Relaxed structures from a DFT study of Cl on P's site in In4AsP3 (P-43m)

They can include metastable forms and reference structures, such as a clean host or a free molecule. Learned potentials proposed many of the starting structures, and made any amorphous part.

A periodic cell (As6ClIn24P17, charge +2), relaxed in r2SCAN+rVV10:
48
Lattice="-5.9341 -5.9341 5.9341 -5.9341 5.9341 5.9341 -5.9341 0 -11.8683" pbc="T T T"
In -7.628 1.342 -7.277
P -8.869 -2.926 -5.957
As -11.84 -0.002 -5.942
As -5.879 0.01 -5.949
P -8.929 3.006 -5.922
In -10.162 -4.605 -4.612
In -7.381 -1.512 -4.431
In -10.379 1.52 -4.415
Cl -11.879 -2.979 -2.972
P -8.867 0.011 -3.02
P -2.965 -0.001 -2.971
P -11.866 2.981 -2.972
P -5.924 2.958 -2.962
P -14.868 0.011 -2.924
In -7.383 -4.414 -1.517
In -4.408 -1.506 -1.505
In -13.355 1.522 -1.532
In -7.426 1.51 -1.504
In -10.343 4.402 -1.517
In -10.162 -1.334 -1.344
P -8.869 -3.003 0.005
As -11.898 0.002 0.001
As -5.934 -0.013 -0.014
As -0.056 0.007 0.001
P -8.898 2.954 -0.01
In -10.349 -4.415 1.532
In -13.349 -1.532 1.528
In -7.427 -1.498 1.508
In -10.339 1.499 1.507
In -4.484 1.516 1.508
In -7.457 4.427 1.497
P -3 -0.007 2.929
P -5.938 -2.976 2.952
P -14.798 -0.008 2.998
P -8.9 -0.018 2.963
P -11.834 2.968 2.956
P -5.966 2.966 2.969
In -7.451 -4.411 4.394
In -10.372 -1.498 4.42
In -4.45 -1.528 4.397
In -7.461 1.499 4.422
In -4.484 4.421 4.422
P -8.932 -3.004 5.922
As -11.868 -0.012 5.938
P -8.902 2.955 5.935
In -7.633 -1.345 7.279
In -10.374 1.508 7.427
In -7.458 4.402 7.445

A periodic cell (As6ClIn24P17, charge +4), relaxed in r2SCAN+rVV10:
48
Lattice="-5.9341 -5.9341 5.9341 -5.9341 5.9341 5.9341 -5.9341 0 -11.8683" pbc="T T T"
In -7.73 1.143 -7.169
P -8.753 -2.865 -6.089
As -11.805 0.012 -5.98
P -9.004 2.981 -6.01
As -5.955 -0.021 -5.768
In -10.003 -4.726 -5.106
In -10.384 1.509 -4.405
In -7.429 -1.591 -4.313
P -8.91 -0.002 -2.998
P -2.975 -0.008 -2.959
P -11.822 3.038 -3.032
P -5.981 2.97 -2.915
Cl -10.936 -3.865 -2.571
In -13.321 1.55 -1.693
In -4.411 -1.491 -1.487
In -7.492 1.5 -1.487
In -7.406 -4.298 -1.376
In -10.477 4.431 -1.416
In -10.055 -1.251 -1.176
As -5.945 0.011 -0.036
As -11.937 0.094 -0.013
P -8.95 2.982 -0.029
P -8.848 -2.926 0.185
In -13.109 -1.835 1.183
In -4.488 1.549 1.444
In -7.505 4.43 1.486
In -10.353 -4.404 1.603
In -7.367 -1.408 1.589
In -10.346 1.543 1.551
P -5.92 -2.962 2.946
P -3.002 0.015 2.859
P -5.999 2.942 2.89
P -8.903 0.035 2.976
P -11.845 2.949 3.027
P -15.306 0.517 3.232
In -7.454 -4.381 4.341
In -4.435 -1.511 4.337
In -4.516 4.402 4.266
In -10.402 -1.433 4.381
In -7.452 1.541 4.423
P -8.962 -2.985 5.841
As -6.024 5.872 5.806
As -11.92 -0.019 5.933
P -8.901 2.971 5.931
In -7.755 -1.218 7.08
In -10.411 1.539 7.378
In -7.46 4.412 7.422
P -8.942 0.029 8.875

A periodic cell (As6ClIn24P17), relaxed in r2SCAN+rVV10:
48
Lattice="-5.9341 -5.9341 5.9341 -5.9341 5.9341 5.9341 -5.9341 0 -11.8683" pbc="T T T"
In -7.677 1.909 -7.863
In -10.466 -1.493 -7.313
As -6.073 0.246 -6.216
P -8.789 -2.939 -6.026
P -9.028 2.953 -5.933
As -12.075 -0.251 -5.657
In -9.999 -4.683 -4.703
In -7.358 -1.392 -4.564
In -10.458 1.434 -4.465
In -4.457 1.449 -4.533
In -13.629 -1.923 -4.014
P -5.927 -2.913 -3.052
P -2.997 -0.005 -3.002
P -8.793 0.106 -3.048
P -11.853 2.99 -3.002
Cl -10.825 -3.036 -2.903
In -7.404 -4.393 -1.572
In -13.34 1.497 -1.617
In -4.439 -1.499 -1.515
In -7.411 1.621 -1.543
In -10.413 4.509 -1.526
In -9.938 -1.241 -1.281
As -11.883 -0.046 -0.058
As -6.027 -0.024 -0.042
P -8.944 3.006 -0.033
P -8.78 -2.998 0.074
As -0.145 0.072 0.09
In -13.34 -1.655 1.443
In -10.37 1.498 1.472
In -4.532 1.451 1.476
In -7.455 4.377 1.543
In -7.397 -1.515 1.603
In -1.615 -1.508 1.598
P -11.779 -2.975 2.919
P -14.699 -0.104 2.94
P -5.929 -2.986 3.031
P -8.904 0.025 2.972
P -3.123 -0.03 3.009
P -5.975 2.909 3.043
In -7.54 -4.383 4.415
In -10.378 -1.461 4.418
In -4.569 4.487 4.512
In -7.439 1.408 4.563
P -9.026 -2.988 5.921
As -11.914 -0.005 5.937
P -8.933 2.969 5.95
In -10.4 1.504 7.442
P -9.013 0.01 8.956

A periodic cell (As6ClIn24P17, charge -2), relaxed in r2SCAN+rVV10:
48
Lattice="-5.9341 -5.9341 5.9341 -5.9341 5.9341 5.9341 -5.9341 0 -11.8683" pbc="T T T"
P -8.935 -0.166 -8.854
In -7.133 1.565 -7.943
In -10.318 -1.69 -7.403
In -10.337 4.438 -7.328
P -8.759 2.816 -6.127
As -5.979 -0.037 -6.016
As -11.741 -5.862 -5.754
P -8.972 -3.144 -5.817
In -7.449 -1.574 -4.53
In -10.299 1.554 -4.497
In -4.462 1.361 -4.434
In -10.57 -4.103 -3.794
P -8.795 0.037 -3.036
P -11.843 2.91 -2.997
P -5.888 2.916 -3
P -5.988 -2.952 -2.909
P -2.961 -0.083 -2.94
Cl -12.215 -1.451 -2.711
In -4.449 -1.541 -1.463
In -13.391 1.534 -1.519
In -7.392 1.513 -1.508
In -10.335 4.362 -1.494
In -10.073 -1.267 -1.311
P -8.901 -3.089 -0.005
As -5.951 -0.022 0.049
P -8.893 2.895 0.042
As -11.851 0.058 0.1
In -13.391 -1.627 1.426
In -7.5 -1.555 1.511
In -7.429 4.384 1.502
In -4.42 1.411 1.639
In -10.393 1.537 1.625
P -14.844 -0.148 2.895
P -6.059 -2.994 3.008
P -8.917 -0.03 2.996
P -5.906 2.997 2.991
In -13.423 1.372 4.329
In -10.359 -1.591 4.433
In -7.417 1.508 4.377
In -7.391 -4.581 4.498
As -5.88 0.002 5.84
As -11.879 -0.04 5.906
P -8.903 2.919 5.923
P -8.924 -3.083 5.966
In -7.799 -1.145 7.13
In -10.503 1.588 7.423
In -7.423 4.408 7.415
P -9.084 0.123 8.898

A periodic cell (As6ClIn24P17, charge -2, atomic moments summing to 1.1 μB), relaxed in r2SCAN+rVV10:
48
Lattice="-5.9341 -5.9341 5.9341 -5.9341 5.9341 5.9341 -5.9341 0 -11.8683" pbc="T T T"
P -8.855 -0.034 -8.865
In -7.133 1.401 -7.53
In -10.261 -1.567 -7.357
As -11.827 0.036 -5.951
P -8.825 2.839 -5.998
As -11.701 -5.83 -5.768
P -8.942 -3.087 -5.812
As -5.801 -0.136 -5.848
In -13.319 4.462 -4.46
In -7.462 -1.549 -4.435
In -10.318 1.542 -4.389
In -10.55 -4.136 -3.829
P -8.902 -0.047 -2.956
P -5.948 2.931 -3.036
P -11.859 2.972 -2.953
P -2.894 -0.024 -2.909
Cl -13.006 -2.083 -2.723
In -10.287 -1.949 -1.756
In -4.409 -1.548 -1.531
In -13.359 1.507 -1.464
In -7.416 1.457 -1.533
In -10.25 4.37 -1.527
In -16.257 -1.499 -1.433
As -11.742 -0.147 -0.18
As -5.881 -0.01 0.004
P -8.847 2.902 0.021
P -8.78 -3.04 0.071
In -13.354 -1.512 1.378
In -10.44 1.456 1.431
In -10.278 -4.464 1.543
In -7.464 -1.442 1.518
In -7.416 4.413 1.504
In -4.391 1.489 1.568
P -14.771 -0.061 2.933
P -8.943 0.036 2.963
P -11.87 2.919 2.975
P -5.901 2.989 2.977
P -6.015 -2.84 3.057
In -10.398 -1.558 4.347
In -13.338 1.403 4.438
In -7.418 1.523 4.394
In -7.333 -4.483 4.514
P -8.95 -3 5.878
P -8.88 2.976 5.933
As -11.799 -0.03 5.959
In -7.948 -1.019 7.075
In -10.525 1.721 7.445
P -9.135 0.248 8.914

A periodic cell (As6ClIn24P17, charge -4), relaxed in r2SCAN+rVV10:
48
Lattice="-5.9341 -5.9341 5.9341 -5.9341 5.9341 5.9341 -5.9341 0 -11.8683" pbc="T T T"
In -7.334 1.535 -8.096
In -10.4 -1.609 -7.31
As -6.096 0.04 -6.064
P -8.804 2.845 -6.14
P -9.013 -3.126 -5.811
As -11.937 -0.106 -5.819
In -7.466 -1.564 -4.522
In -4.517 1.424 -4.513
In -10.337 1.558 -4.546
In -13.239 -2.153 -4.403
In -10.93 -4.068 -4.018
P -14.686 -0.118 -3.072
P -3.024 -0.116 -3.072
P -8.827 0.071 -3.029
P -11.837 2.951 -3.003
P -5.979 -2.868 -2.854
Cl -11.969 -1.86 -1.881
In -7.386 1.585 -1.599
In -16.218 -1.459 -1.512
In -13.419 1.548 -1.539
In -10.382 4.499 -1.541
In -4.438 -1.471 -1.426
In -9.925 -0.921 -0.97
P -8.864 -3.018 0.032
As -17.779 0.004 0.007
As -6.027 0.007 0.014
P -8.897 2.983 -0.047
As -11.881 0.304 0.275
In -13.479 -1.538 1.402
In -7.389 4.38 1.446
In -4.437 1.444 1.504
In -7.397 -1.607 1.576
In -10.296 1.709 1.705
P -11.856 -2.923 2.844
P -14.932 0.025 2.834
P -3.132 -0.239 2.899
P -5.947 -3.085 3.022
P -8.84 0.021 2.978
P -5.889 2.976 2.952
In -10.386 -1.5 4.348
In -13.441 1.43 4.325
In -7.514 -4.595 4.376
In -7.31 1.469 4.46
P -9.061 -3.107 5.735
As -11.854 0.025 5.897
P -8.906 2.9 5.882
In -7.434 4.375 7.372
In -10.283 1.444 7.501

A periodic cell (As6ClIn24P17, charge -4, atomic moments summing to 1 μB), relaxed in r2SCAN+rVV10:
48
Lattice="-5.9341 -5.9341 5.9341 -5.9341 5.9341 5.9341 -5.9341 0 -11.8683" pbc="T T T"
In -7.444 1.673 -8.039
In -10.418 -1.596 -7.354
As -6.077 0.09 -6.144
P -8.876 2.878 -6.077
P -8.976 -3.072 -5.894
As -11.982 -0.187 -5.797
In -7.462 -1.502 -4.571
In -4.482 1.401 -4.537
In -10.371 1.493 -4.546
In -13.296 -2.128 -4.227
In -10.79 -4.072 -4.102
P -8.857 0.055 -3.089
P -14.738 -0.118 -3.038
P -3.019 -0.112 -3.05
P -11.843 2.935 -3.018
P -5.993 -2.835 -2.877
Cl -11.763 -1.931 -1.843
In -13.422 1.535 -1.563
In -7.413 1.551 -1.647
In -16.276 -1.473 -1.5
In -10.38 4.48 -1.548
In -4.438 -1.476 -1.42
In -9.781 -0.758 -0.788
P -8.901 2.972 -0.06
P -8.854 -3.074 0.028
As -17.788 0 0.018
As -6.027 0.011 -0.001
As -11.987 0.336 0.283
In -13.464 -1.522 1.413
In -7.414 -1.622 1.53
In -4.443 1.444 1.477
In -7.406 4.368 1.451
In -10.335 1.706 1.683
P -11.836 -2.943 2.837
P -3.111 -0.195 2.903
P -14.93 0.02 2.854
P -8.861 0.005 2.946
P -5.936 -3.085 2.99
P -5.91 2.937 2.966
In -10.35 -1.532 4.345
In -13.425 1.43 4.341
In -7.49 -4.581 4.376
In -7.354 1.412 4.466
P -8.985 -3.085 5.79
As -11.84 -0.023 5.88
P -8.905 2.888 5.894
In -7.445 4.373 7.385
In -10.302 1.423 7.472

A periodic cell (As6ClIn24P17, charge -3, atomic moments summing to 0.6 μB), relaxed in r2SCAN+rVV10:
48
Lattice="-5.9341 -5.9341 5.9341 -5.9341 5.9341 5.9341 -5.9341 0 -11.8683" pbc="T T T"
P -8.916 -0.101 -8.859
In -7.015 1.46 -7.855
In -10.328 4.416 -7.382
In -10.284 -1.616 -7.342
P -8.711 2.848 -6.146
As -11.819 0.061 -5.98
As -5.898 -0.068 -5.908
As -11.7 -5.874 -5.778
P -8.96 -3.116 -5.787
In -7.467 -1.527 -4.466
In -10.263 1.633 -4.494
In -13.344 4.447 -4.453
In -4.417 1.427 -4.373
In -10.587 -4.146 -3.778
P -8.874 0.051 -3.015
P -11.852 2.956 -2.975
P -5.951 2.956 -2.999
P -5.997 -3.003 -2.924
P -2.946 -0.047 -2.881
Cl -12.65 -1.662 -2.694
In -10.075 -1.951 -1.861
In -4.456 -1.567 -1.495
In -7.448 1.507 -1.515
In -10.309 4.381 -1.493
In -13.336 1.503 -1.443
As -11.67 -0.123 -0.146
As -5.95 -0.02 0.011
P -8.811 -3.067 0.139
P -8.893 2.915 0.06
In -13.339 -1.497 1.344
In -10.472 1.47 1.506
In -7.45 4.419 1.522
In -7.497 -1.46 1.565
In -4.427 1.43 1.587
P -14.798 -0.093 2.938
P -8.954 0.037 3.01
P -5.918 2.986 2.96
P -6.052 -2.878 3.08
In -10.379 -1.578 4.409
In -7.425 1.538 4.394
In -7.357 -4.529 4.534
In -13.394 1.389 4.454
P -8.911 2.954 5.946
P -8.927 -3.03 5.953
As -11.829 -0.038 5.969
In -7.908 -1.011 7.102
In -10.552 1.694 7.465
P -9.141 0.241 8.924

A periodic cell (As6ClIn24P17, charge -1, atomic moments summing to 0.6 μB), relaxed in r2SCAN+rVV10:
48
Lattice="-5.9341 -5.9341 5.9341 -5.9341 5.9341 5.9341 -5.9341 0 -11.8683" pbc="T T T"
In -7.591 1.88 -7.853
In -10.468 -1.483 -7.332
As -6.064 0.21 -6.185
P -8.809 -2.945 -6.033
P -9.016 2.955 -5.947
As -12.06 -0.195 -5.711
In -10.019 -4.706 -4.723
In -7.369 -1.414 -4.553
In -4.455 1.435 -4.518
In -10.452 1.462 -4.489
In -13.405 -1.95 -4.023
P -5.946 -2.927 -3.04
P -3.004 -0.022 -2.989
P -8.799 0.115 -3.05
P -11.874 2.978 -3.006
Cl -10.629 -3.123 -2.8
In -7.452 -4.386 -1.577
In -13.381 1.484 -1.641
In -4.457 -1.511 -1.505
In -7.402 1.615 -1.543
In -10.423 4.484 -1.527
In -9.935 -1.207 -1.25
As -11.908 -0.036 -0.055
As -6.019 -0.015 -0.023
P -8.944 2.992 -0.03
P -8.78 -2.979 0.107
As -0.153 0.047 0.064
In -13.343 -1.674 1.444
In -10.379 1.491 1.482
In -4.504 1.472 1.483
In -7.457 4.401 1.515
In -7.393 -1.501 1.632
In -1.633 -1.519 1.587
P -11.77 -2.975 2.926
P -14.71 -0.125 2.931
P -5.942 -2.994 3.047
P -8.903 0.042 2.993
P -3.118 -0.038 3.007
P -5.973 2.952 2.995
In -7.571 -4.375 4.431
In -10.373 -1.46 4.444
In -7.396 1.46 4.53
In -4.539 4.49 4.476
As -11.93 0.023 5.918
P -8.946 2.954 5.938
P -9.003 -2.953 5.951
In -10.406 1.495 7.455
P -8.98 -0.034 8.891

A periodic cell (As6ClIn24P17, charge +1, atomic moments summing to 0.5 μB), relaxed in r2SCAN+rVV10:
48
Lattice="-5.9341 -5.9341 5.9341 -5.9341 5.9341 5.9341 -5.9341 0 -11.8683" pbc="T T T"
In -7.674 1.626 -7.569
As -5.993 0.142 -6.101
P -8.819 -2.93 -5.986
P -9.002 2.998 -5.902
As -11.988 -0.139 -5.787
In -10.064 -4.638 -4.648
In -7.359 -1.443 -4.501
In -10.429 1.462 -4.438
Cl -11.302 -2.953 -2.989
P -2.986 -0.008 -2.992
P -8.817 0.065 -3.036
P -11.854 2.988 -2.985
In -13.333 1.52 -1.562
In -4.422 -1.503 -1.509
In -7.417 1.573 -1.526
In -10.377 4.464 -1.521
In -10.029 -1.295 -1.326
P -8.821 -3.01 0.029
As -11.877 -0.03 -0.035
As -5.989 -0.023 -0.034
P -8.922 2.984 -0.024
As -0.103 0.049 0.061
In -10.374 -4.456 1.458
In -13.337 -1.585 1.488
In -7.417 -1.514 1.549
In -10.349 1.494 1.484
In -4.519 1.473 1.494
In -7.455 4.398 1.521
In -1.567 -1.528 1.554
P -11.812 -2.976 2.942
P -11.84 2.997 2.912
P -5.941 -2.984 2.992
P -14.738 -0.05 2.974
P -8.898 0.002 2.964
P -3.089 -0.048 2.959
P -5.97 2.936 3.009
In -7.495 -4.408 4.398
In -10.37 -1.477 4.416
In -13.306 1.53 4.39
In -4.507 -1.52 4.495
In -7.449 1.45 4.492
In -4.542 4.46 4.478
P -8.996 -3.022 5.91
As -11.881 -0.012 5.945
P -8.915 2.961 5.941
In -10.381 1.51 7.438
In -7.682 -1.645 7.585
P -8.985 0.029 8.982

A periodic cell (As6ClIn24P17, charge +1, atomic moments summing to 0.5 μB), relaxed in r2SCAN+rVV10:
48
Lattice="-5.9341 -5.9341 5.9341 -5.9341 5.9341 5.9341 -5.9341 0 -11.8683" pbc="T T T"
In -7.586 1.586 -7.582
As -6.004 0.08 -6.051
P -8.842 -2.962 -6.001
P -8.973 2.953 -5.908
In -10.12 -4.635 -4.647
In -7.394 -1.488 -4.486
In -4.465 1.459 -4.463
In -10.403 1.487 -4.421
Cl -11.407 -2.7 -3.256
P -8.831 0.045 -3.026
P -3.005 -0.032 -2.992
P -11.879 2.973 -2.987
In -13.339 1.496 -1.566
In -4.446 -1.533 -1.514
In -7.419 1.547 -1.523
In -10.404 4.431 -1.5
In -10.096 -1.316 -1.354
P -8.872 -3.03 0.004
As -11.9 -0.044 -0.023
As -5.976 -0.028 -0.029
As -0.088 -0.001 0.022
P -8.931 2.954 -0.025
In -13.381 -1.584 1.498
In -7.438 -1.534 1.512
In -1.578 -1.542 1.529
In -4.494 1.449 1.518
In -10.365 1.475 1.487
In -7.473 4.399 1.496
P -11.836 -2.978 2.945
P -11.865 2.96 2.923
P -5.97 -3.028 2.957
P -3.074 -0.081 2.962
P -14.799 -0.048 2.985
P -8.907 -0.026 2.951
P -5.963 2.953 2.962
In -7.494 -4.451 4.387
In -4.495 -1.578 4.425
In -10.37 -1.509 4.416
In -13.334 1.502 4.393
In -7.46 1.487 4.411
In -4.5 4.401 4.469
P -8.963 -3.041 5.925
As -11.886 -0.032 5.928
As -5.96 -0.035 5.936
P -8.921 2.934 5.921
In -7.644 -1.425 7.326
In -10.381 1.479 7.425
P -8.956 -0.019 8.953

A periodic cell (As6ClIn24P17), relaxed in r2SCAN+rVV10:
48
Lattice="-5.9341 -5.9341 5.9341 -5.9341 5.9341 5.9341 -5.9341 0 -11.8683" pbc="T T T"
In -7.548 -1.503 -10.251
In -7.668 1.903 -7.833
In -10.466 -1.493 -7.297
As -6.064 0.256 -6.198
P -8.773 -2.939 -6.028
P -9.021 2.958 -5.91
As -12.07 -0.243 -5.641
In -9.993 -4.675 -4.693
In -7.37 -1.382 -4.546
In -4.459 1.455 -4.502
In -10.441 1.431 -4.443
In -13.606 -1.927 -3.987
Cl -10.797 -2.876 -3.034
P -5.931 -2.9 -3.031
P -3.001 0 -2.971
P -8.77 0.133 -3.011
P -11.839 2.997 -2.994
In -7.399 -4.384 -1.55
In -13.324 1.503 -1.615
In -4.443 -1.495 -1.487
In -7.39 1.646 -1.51
In -10.411 4.51 -1.504
In -9.94 -1.229 -1.261
As -11.883 -0.036 -0.036
As -6.026 -0.015 -0.014
P -8.943 3.013 -0.003
P -8.792 -2.996 0.086
As -0.142 0.075 0.109
In -13.344 -1.641 1.469
In -10.372 1.506 1.5
In -4.529 1.454 1.507
In -7.407 -1.513 1.618
In -7.459 4.388 1.571
P -11.769 -2.952 2.944
P -5.933 -2.982 3.049
P -14.709 -0.084 2.966
P -8.898 0.034 2.996
P -3.119 -0.027 3.035
P -5.973 2.919 3.064
In -7.537 -4.377 4.44
In -10.365 -1.447 4.451
In -4.561 4.488 4.535
In -7.43 1.418 4.586
P -9.018 -2.985 5.953
As -11.913 0.003 5.964
P -8.932 2.973 5.973
In -10.395 1.507 7.469
P -9.001 0.006 8.975

A periodic cell (As6ClIn24P17), relaxed in r2SCAN+rVV10:
48
Lattice="-5.9341 -5.9341 5.9341 -5.9341 5.9341 5.9341 -5.9341 0 -11.8683" pbc="T T T"
In -7.395 -1.426 -10.339
In -10.39 -1.633 -7.385
In -7.806 1.271 -7.157
P -8.773 -2.968 -5.95
As -5.791 0.079 -6.034
As -11.859 -0.037 -5.876
P -9.034 2.991 -5.812
As -11.746 -5.679 -5.65
In -7.302 -1.441 -4.524
In -10.418 1.499 -4.296
In -10.125 -4.051 -4.039
P -8.81 -0.008 -3.025
P -5.933 2.947 -3.021
P -2.932 0.002 -2.932
P -11.9 2.995 -2.918
Cl -12.92 -2.766 -2.774
In -10.144 -1.956 -1.951
In -10.253 4.431 -1.605
In -4.415 -1.542 -1.542
In -13.292 1.426 -1.464
In -7.421 1.503 -1.516
In -16.371 -1.388 -1.364
As -11.649 -0.234 -0.269
P -8.799 -2.988 -0.002
As -5.9 0.005 -0.006
P -8.873 2.974 -0.014
In -13.256 -1.496 1.376
In -10.374 1.427 1.381
In -10.265 -4.385 1.521
In -7.452 -1.447 1.501
In -7.429 4.44 1.514
In -4.484 1.546 1.578
P -14.672 -0.036 2.914
P -11.833 2.928 2.895
P -6.038 -2.943 3.01
P -3.087 -0.073 2.989
P -8.913 0.032 2.965
P -5.948 3.028 3.06
In -10.4 -1.516 4.353
In -13.279 1.455 4.446
In -7.409 -4.469 4.528
In -7.442 1.502 4.466
P -9.009 -3 5.891
As -11.784 -0.011 5.975
P -8.869 3.017 5.966
In -7.871 -1.222 7.223
In -10.419 1.646 7.473
P -9.043 0.133 8.973

A periodic cell (As12ClIn48P35, charge +2), relaxed in r2SCAN+rVV10:
96
Lattice="5.9341 11.8683 5.9341 5.9341 5.9341 -11.8683 -5.9341 11.8683 -5.9341" pbc="T T T"
P 2.991 17.797 -14.796
In 1.498 16.265 -13.391
P 2.968 14.838 -11.866
As 0.039 17.81 -11.87
P 2.992 20.737 -11.854
In 4.229 10.547 -10.548
In 1.473 13.404 -10.376
In 7.436 13.417 -10.352
In -1.518 16.303 -10.37
In 4.42 16.315 -10.371
In 1.502 19.328 -10.324
In 4.446 22.246 -10.346
Cl 5.913 8.921 -8.911
P -2.976 11.89 -8.9
P 2.936 11.895 -8.878
P -0.003 14.866 -8.902
P 5.934 14.864 -8.908
P 2.967 17.808 -8.901
P -0.001 20.772 -8.879
P 5.93 20.76 -8.905
P 2.96 23.737 -8.909
P 5.928 26.692 -8.906
In 1.455 10.37 -7.451
In -1.494 13.384 -7.464
In 4.428 13.421 -7.464
In 7.41 22.25 -7.465
In 1.511 16.311 -7.437
In 7.444 16.315 -7.441
In 4.417 19.321 -7.437
In 1.511 22.243 -7.432
In 4.412 25.246 -7.446
In 4.224 7.27 -7.272
In 7.637 10.551 -7.26
P 8.87 20.745 -5.957
P 2.965 2.982 -5.946
As -0.004 5.949 -5.945
P -2.98 8.917 -5.929
P 2.937 8.946 -5.923
As -0.01 11.883 -5.926
As 5.886 11.878 -5.935
P 2.968 14.839 -5.938
P 8.891 14.833 -5.944
P -2.945 14.884 -5.949
As 0.012 17.817 -5.931
As 5.922 17.803 -5.941
As 11.817 17.805 -5.944
P 2.964 20.778 -5.933
As 5.921 23.743 -5.936
In -4.232 13.196 -4.616
In 1.485 7.439 -4.417
In -1.495 10.349 -4.433
In 4.432 10.352 -4.393
In 1.524 13.373 -4.434
In 7.437 13.383 -4.424
In -1.455 16.298 -4.422
In 4.416 16.308 -4.429
In 10.354 16.263 -4.422
In 1.515 19.324 -4.421
In 7.383 19.329 -4.429
In 4.406 22.249 -4.432
P -2.968 5.936 -2.966
P 2.973 5.946 -2.972
P 0.007 8.912 -2.956
P 2.974 11.871 -2.966
P 0.031 14.836 -2.969
P 5.919 14.833 -2.981
P -2.939 17.824 -3.002
P 2.966 17.811 -2.965
P 8.865 17.795 -3.012
P 0.003 20.786 -2.971
P 5.903 20.784 -2.967
In 1.5 4.426 -1.55
In 4.425 7.441 -1.495
In -1.517 7.454 -1.519
In 1.52 10.371 -1.501
In -1.454 13.387 -1.51
In 4.427 13.381 -1.503
In 1.521 16.307 -1.503
In 7.409 16.284 -1.511
In -1.481 19.334 -1.502
In 4.407 19.321 -1.503
In 1.508 22.24 -1.516
As 0.037 5.947 -0.009
P 2.972 8.905 0.005
As 0.013 11.868 0.005
As 5.936 11.876 -0.002
P 2.97 14.841 -0.001
As 0.003 17.804 -0.002
In 4.432 10.376 1.503
In 1.516 13.386 1.503
In 7.441 13.386 1.491
In 4.419 16.314 1.49
In 1.509 19.31 1.502
P 5.932 14.851 2.941
P 2.969 11.874 2.965
In 4.428 13.403 4.383

A periodic cell (As12ClIn48P35), relaxed in r2SCAN+rVV10:
96
Lattice="5.9341 11.8683 5.9341 5.9341 5.9341 -11.8683 -5.9341 11.8683 -5.9341" pbc="T T T"
P 2.972 11.862 -14.799
P -0.013 14.841 -14.819
In 1.42 16.358 -13.338
In 4.434 13.253 -13.221
In 1.904 22.497 -13.114
As -0.176 18.052 -12.117
P 2.943 14.864 -11.888
As 5.917 5.96 -11.826
P 3.072 20.746 -11.761
As 5.945 23.758 -11.832
As 5.773 11.618 -11.604
In -1.517 16.434 -10.479
In 7.368 13.304 -10.377
In 1.502 13.403 -10.39
In 4.408 16.297 -10.369
In 1.407 19.297 -10.44
In 7.451 19.299 -10.346
In 4.494 22.242 -10.273
In 7.459 25.256 -10.318
In 4.221 9.957 -9.943
P 0.005 14.936 -9.015
P 2.91 17.82 -8.966
P -0.001 8.902 -8.902
Cl 7.002 8.891 -8.885
P -2.956 11.89 -8.909
P 2.884 11.894 -8.881
P 5.922 14.829 -8.916
P 8.908 17.79 -8.881
P 5.965 20.751 -8.859
P 2.949 23.745 -8.9
In 4.204 7.846 -7.839
In -1.442 13.438 -7.559
In 4.397 13.376 -7.48
In 1.504 16.305 -7.466
In 4.368 19.309 -7.486
In 1.432 10.417 -7.385
In 7.422 16.287 -7.447
In 10.344 19.334 -7.432
In 1.487 22.235 -7.443
In 7.44 22.238 -7.409
In 4.398 25.257 -7.432
As 5.905 11.847 -5.962
P -2.866 14.884 -6.027
As 5.837 17.76 -5.989
P 2.946 2.989 -5.934
P -2.963 8.898 -5.917
P 2.883 8.923 -5.901
As -0.102 11.89 -5.904
P 2.936 14.814 -5.949
P 8.896 14.848 -5.928
As 0.015 17.816 -5.941
P 8.841 20.728 -5.934
P 2.959 20.779 -5.946
As 5.911 23.749 -5.933
In -4.015 13.114 -4.678
In 7.346 19.247 -4.49
In 1.503 7.406 -4.401
In -1.443 10.233 -4.36
In 4.401 10.329 -4.428
In 1.486 13.352 -4.439
In 7.415 13.378 -4.435
In -1.463 16.3 -4.415
In 4.38 16.27 -4.431
In 10.33 16.3 -4.381
In 1.52 19.317 -4.428
In 4.425 22.222 -4.426
P -0.009 2.971 -2.955
P 5.917 8.896 -2.965
P 2.952 11.854 -2.973
P 0.022 14.84 -2.953
P 5.896 14.818 -2.975
P 2.96 17.802 -2.96
P 8.809 17.785 -2.994
P -2.843 17.918 -2.983
P 0.059 20.825 -2.966
P 2.941 5.909 -2.932
P 0.012 8.783 -2.861
P -2.865 11.764 -2.911
In 4.407 7.436 -1.505
In 1.516 10.331 -1.497
In -1.467 13.38 -1.496
In 4.401 13.363 -1.506
In 1.507 16.313 -1.48
In 7.397 16.283 -1.509
In 4.425 19.316 -1.511
In -1.42 19.404 -1.48
In 1.533 22.273 -1.479
In 1.423 4.455 -1.44
P 2.942 8.859 0.03
As 0.021 11.853 0.012
As 5.914 11.868 0.006
P 2.96 14.833 0.011
As 5.912 17.799 0.008
In 4.411 10.346 1.513
In 7.431 13.387 1.51
In 4.412 16.296 1.521
